Relaxed structures: P63/mmc MoSe2(0001) on F-43m CdSe(111)A

7 cells of MoSe2(0001) on 4 of CdSe(111)A, with [1-540] along [10-1]; the film is strained by −1.3% and −1.3% in the plane and +1.0% along its normal. The learned potential PET-MAD placed the film on the substrate, for up to three pairs of terminations. DFT then relaxed up to 6 Å on each side of the interface, with the rest of the substrate held and the rest of the film rigid, and the same atoms of each slab alone.

The interface (28 Cd, 28 Mo and 84 Se atoms), relaxed in r2SCAN+rVV10:
140
Lattice="8.6421 0 0 -4.3211 7.4843 0 0 0 64" pbc="T T F"
Cd 6.511 1.247 7.607
Se -2.156 6.238 8.419
Se -0.074 2.449 8.649
Se 4.425 2.437 8.63
Se 2.169 6.333 8.628
Cd 2.185 3.738 9.318
Cd -2.152 3.948 9.615
Cd -4.14 7.378 9.616
Cd -0.165 7.38 9.608
Se 2.161 3.742 12.034
Se -2.161 3.747 12.235
Se -4.319 7.482 12.233
Se -0.003 7.481 12.23
Cd 2.161 1.247 13.05
Cd 6.482 1.247 13.05
Cd 0 4.989 13.05
Cd 4.321 4.989 13.05
Se 2.161 1.247 15.696
Se 6.482 1.247 15.696
Se 0 4.989 15.696
Se 4.321 4.989 15.696
Cd 0 2.495 16.578
Cd 4.321 2.495 16.578
Cd -2.16 6.237 16.578
Cd 2.16 6.237 16.578
Se 0 2.495 19.224
Se 4.321 2.495 19.224
Se -2.16 6.237 19.224
Se 2.16 6.237 19.224
Cd 0 0 20.106
Cd 4.321 0 20.106
Cd -2.16 3.742 20.106
Cd 2.161 3.742 20.106
Se 0 0 22.752
Se 4.321 0 22.752
Se -2.16 3.742 22.752
Se 2.161 3.742 22.752
Cd 2.161 1.247 23.634
Cd 6.482 1.247 23.634
Cd 0 4.989 23.634
Cd 4.321 4.989 23.634
Se 2.167 1.229 26.264
Se 6.485 1.23 26.268
Se -0.012 4.969 26.305
Se 4.319 4.987 26.265
Cd 4.325 2.489 27.103
Cd 0.012 2.45 27.183
Cd -2.181 6.236 27.199
Cd 2.168 6.224 27.182
Se 0.019 2.203 29.827
Se 4.328 2.484 29.772
Se -2.38 6.345 29.848
Se 2.382 6.337 29.823
Cd -1.98 3.809 29.97
Cd 2.008 3.809 30.034
Cd 0.006 7.286 29.99
Se 1.605 0.927 33.216
Se 4.698 1.989 33.245
Se -0.881 3.069 33.236
Se 2.222 4.128 33.225
Se 5.301 5.199 33.224
Se -0.246 6.278 33.225
Se 2.844 7.356 33.225
Mo 3.452 0.574 34.902
Mo 6.542 1.638 34.914
Mo 0.98 2.706 34.893
Mo 4.075 3.774 34.901
Mo -1.488 4.851 34.9
Mo 1.608 5.923 34.891
Mo -3.954 6.988 34.894
Se 1.6 0.928 36.568
Se 4.687 1.995 36.581
Se -0.864 3.071 36.574
Se 2.218 4.135 36.561
Se 5.306 5.206 36.57
Se -0.244 6.274 36.566
Se 2.842 7.337 36.574
Se 3.457 0.57 39.813
Se 6.543 1.639 39.813
Se 0.988 2.709 39.813
Se 4.074 3.778 39.813
Se -1.482 4.847 39.813
Se 1.605 5.916 39.813
Se -3.951 6.985 39.813
Mo 1.604 0.927 41.487
Mo 4.691 1.996 41.487
Mo -0.865 3.065 41.487
Mo 2.222 4.134 41.487
Mo 5.308 5.203 41.487
Mo -0.247 6.272 41.487
Mo 2.839 7.342 41.487
Se 3.457 0.571 43.16
Se 6.543 1.64 43.16
Se 0.988 2.709 43.16
Se 4.074 3.778 43.16
Se -1.481 4.847 43.16
Se 1.605 5.917 43.16
Se -3.951 6.986 43.16
Se 1.612 0.93 46.439
Se 4.699 1.999 46.439
Se -0.857 3.068 46.439
Se 2.23 4.138 46.439
Se 5.316 5.207 46.439
Se -0.24 6.276 46.439
Se 2.847 7.345 46.439
Mo 3.465 0.574 48.112
Mo 6.551 1.643 48.112
Mo 0.996 2.712 48.112
Mo 4.082 3.781 48.112
Mo -1.474 4.85 48.112
Mo 1.613 5.92 48.112
Mo -3.943 6.989 48.112
Se 1.614 0.929 49.785
Se 4.7 1.998 49.785
Se -0.856 3.067 49.785
Se 2.231 4.137 49.785
Se 5.317 5.206 49.785
Se -0.238 6.275 49.785
Se 2.848 7.344 49.785
Se 3.468 0.572 53.065
Se 6.555 1.641 53.065
Se 0.999 2.71 53.065
Se 4.085 3.78 53.065
Se -1.47 4.849 53.065
Se 1.616 5.918 53.065
Se -3.939 6.987 53.065
Mo 1.616 0.929 54.728
Mo 4.703 1.998 54.728
Mo -0.853 3.067 54.728
Mo 2.233 4.136 54.728
Mo 5.32 5.205 54.728
Mo -0.236 6.275 54.728
Mo 2.851 7.344 54.728
Se 3.47 0.573 56.397
Se 6.557 1.643 56.397
Se 1.001 2.712 56.397
Se 4.087 3.781 56.397
Se -1.468 4.85 56.397
Se 1.618 5.919 56.397
Se -3.937 6.988 56.397

The strained slab of P63/mmc MoSe2(0001) alone (28 Mo and 56 Se atoms), relaxed in r2SCAN+rVV10:
84
Lattice="8.6421 0 0 -4.3211 7.4843 0 0 0 38.4" pbc="T T F"
Se 1.607 0.919 7.606
Se 4.693 1.989 7.606
Se -0.862 3.058 7.606
Se 2.224 4.127 7.606
Se 5.311 5.196 7.606
Se -0.245 6.265 7.606
Se 2.842 7.334 7.606
Mo 3.458 0.563 9.276
Mo 6.544 1.632 9.276
Mo 0.989 2.701 9.276
Mo 4.075 3.771 9.276
Mo -1.481 4.84 9.276
Mo 1.606 5.909 9.276
Mo -3.95 6.978 9.276
Se 1.607 0.919 10.948
Se 4.693 1.988 10.948
Se -0.862 3.057 10.948
Se 2.224 4.126 10.948
Se 5.311 5.196 10.948
Se -0.245 6.265 10.948
Se 2.841 7.334 10.948
Se 3.459 0.561 14.213
Se 6.546 1.63 14.213
Se 0.99 2.699 14.213
Se 4.077 3.768 14.213
Se -1.479 4.838 14.213
Se 1.608 5.907 14.213
Se -3.948 6.976 14.213
Mo 1.607 0.917 15.886
Mo 4.694 1.986 15.886
Mo -0.862 3.055 15.886
Mo 2.224 4.125 15.886
Mo 5.311 5.194 15.886
Mo -0.245 6.263 15.886
Mo 2.842 7.332 15.886
Se 3.46 0.561 17.56
Se 6.546 1.631 17.56
Se 0.991 2.7 17.56
Se 4.077 3.769 17.56
Se -1.479 4.838 17.56
Se 1.608 5.907 17.56
Se -3.948 6.976 17.56
Se 1.615 0.921 20.839
Se 4.702 1.99 20.839
Se -0.854 3.059 20.839
Se 2.232 4.128 20.839
Se 5.319 5.197 20.839
Se -0.237 6.267 20.839
Se 2.85 7.336 20.839
Mo 3.468 0.564 22.511
Mo 6.554 1.633 22.511
Mo 0.998 2.703 22.511
Mo 4.085 3.772 22.511
Mo -1.471 4.841 22.511
Mo 1.616 5.91 22.511
Mo -3.94 6.979 22.511
Se 1.616 0.92 24.185
Se 4.703 1.989 24.185
Se -0.853 3.058 24.185
Se 2.234 4.127 24.185
Se 5.32 5.197 24.185
Se -0.236 6.266 24.185
Se 2.851 7.335 24.185
Se 3.471 0.563 27.465
Se 6.557 1.632 27.465
Se 1.002 2.701 27.465
Se 4.088 3.77 27.465
Se -1.468 4.84 27.465
Se 1.619 5.909 27.465
Se -3.937 6.978 27.465
Mo 1.619 0.919 29.128
Mo 4.705 1.989 29.128
Mo -0.85 3.058 29.128
Mo 2.236 4.127 29.128
Mo 5.323 5.196 29.128
Mo -0.233 6.265 29.128
Mo 2.853 7.334 29.128
Se 3.473 0.564 30.797
Se 6.559 1.633 30.797
Se 1.004 2.702 30.797
Se 4.09 3.772 30.797
Se -1.466 4.841 30.797
Se 1.621 5.91 30.797
Se -3.935 6.979 30.797

The interface (28 Cd, 28 Mo and 84 Se atoms), relaxed in r2SCAN+rVV10:
140
Lattice="8.6421 0 0 -4.3211 7.4843 0 0 0 64" pbc="T T F"
Se 4.333 2.441 7.207
Se -2.095 6.274 7.212
Se 2.122 6.269 7.211
Cd 4.337 0.007 8.28
Cd 2.609 3.998 8.306
Cd 6.061 3.998 8.299
Cd 4.332 6.992 8.299
Se 0.007 0.017 10.89
Se 4.327 0.004 10.936
Se -2.147 3.741 10.893
Se 2.156 3.742 10.894
Cd 2.181 1.246 11.783
Cd 6.475 1.244 11.782
Cd 0.003 5.009 11.783
Cd 4.327 4.996 11.797
Se 2.161 1.247 14.432
Se 6.482 1.247 14.432
Se 0 4.989 14.432
Se 4.321 4.989 14.432
Cd 0 2.495 15.314
Cd 4.321 2.495 15.314
Cd -2.16 6.237 15.314
Cd 2.16 6.237 15.314
Se 0 2.495 17.96
Se 4.321 2.495 17.96
Se -2.16 6.237 17.96
Se 2.16 6.237 17.96
Cd 0 0 18.842
Cd 4.321 0 18.842
Cd -2.16 3.742 18.842
Cd 2.161 3.742 18.842
Se 0 0 21.488
Se 4.321 0 21.488
Se -2.16 3.742 21.488
Se 2.161 3.742 21.488
Cd 2.161 1.247 22.37
Cd 6.482 1.247 22.37
Cd 0 4.989 22.37
Cd 4.321 4.989 22.37
Se 2.161 1.247 25.017
Se 6.482 1.247 25.017
Se 0 4.989 25.017
Se 4.321 4.989 25.017
Cd 4.322 2.493 25.798
Cd -2.158 6.236 25.799
Cd 2.161 6.237 25.794
Cd 0.005 2.492 26.157
Se 4.356 2.503 28.408
Se -2.162 6.249 28.409
Se 2.185 6.205 28.404
Cd 0.026 7.478 28.662
Se 0.015 2.491 29.002
Cd 2.361 3.813 29.623
Cd 6.346 3.854 29.617
Cd 4.319 7.284 29.62
Se 4.349 4.981 31.054
Se 7.469 1.052 33.601
Se 1.921 2.126 33.601
Se 5.009 3.17 33.624
Se -0.556 4.269 33.603
Se 2.506 5.341 33.628
Se -3.006 6.421 33.623
Se 0.065 7.472 33.62
Mo 2.538 0.353 35.296
Mo 5.628 1.405 35.297
Mo 0.065 2.482 35.269
Mo 3.153 3.557 35.276
Mo -2.41 4.619 35.276
Mo 0.671 5.689 35.298
Mo 3.774 6.756 35.276
Se 7.485 1.054 36.952
Se 1.912 2.139 36.951
Se 5.001 3.196 36.955
Se -0.563 4.253 36.951
Se 2.535 5.335 36.956
Se -3.022 6.401 36.956
Se 0.063 7.473 36.968
Se 2.536 0.34 40.191
Se 5.623 1.409 40.191
Se 0.067 2.478 40.191
Se 3.154 3.548 40.191
Se -2.402 4.617 40.191
Se 0.685 5.686 40.191
Se 3.771 6.755 40.191
Mo 7.475 1.052 41.865
Mo 1.919 2.122 41.865
Mo 5.006 3.191 41.865
Mo -0.55 4.26 41.865
Mo 2.536 5.329 41.865
Mo -3.019 6.398 41.865
Mo 0.067 7.468 41.865
Se 2.536 0.34 43.538
Se 5.623 1.41 43.538
Se 0.067 2.479 43.538
Se 3.154 3.548 43.538
Se -2.402 4.617 43.538
Se 0.684 5.686 43.538
Se 3.771 6.756 43.538
Se 7.476 1.061 46.817
Se 1.92 2.13 46.817
Se 5.006 3.199 46.817
Se -0.549 4.269 46.817
Se 2.537 5.338 46.817
Se -3.018 6.407 46.817
Se 0.068 7.476 46.817
Mo 2.538 0.349 48.49
Mo 5.624 1.418 48.49
Mo 0.068 2.487 48.49
Mo 3.155 3.556 48.49
Mo -2.401 4.625 48.49
Mo 0.686 5.695 48.49
Mo 3.772 6.764 48.49
Se 7.477 1.062 50.163
Se 1.921 2.131 50.163
Se 5.008 3.2 50.163
Se -0.548 4.269 50.163
Se 2.539 5.338 50.163
Se -3.017 6.408 50.163
Se 0.069 7.477 50.163
Se 2.541 0.351 53.443
Se 5.627 1.42 53.443
Se 0.071 2.489 53.443
Se 3.158 3.558 53.443
Se -2.398 4.628 53.443
Se 0.689 5.697 53.443
Se 3.775 6.766 53.443
Mo 7.479 1.064 55.106
Mo 1.923 2.133 55.106
Mo 5.01 3.202 55.106
Mo -0.546 4.271 55.106
Mo 2.54 5.34 55.106
Mo -3.015 6.41 55.106
Mo 0.071 7.479 55.106
Se 2.54 0.353 56.775
Se 5.627 1.422 56.775
Se 0.071 2.491 56.775
Se 3.158 3.561 56.775
Se -2.398 4.63 56.775
Se 0.689 5.699 56.775
Se 3.775 6.768 56.775
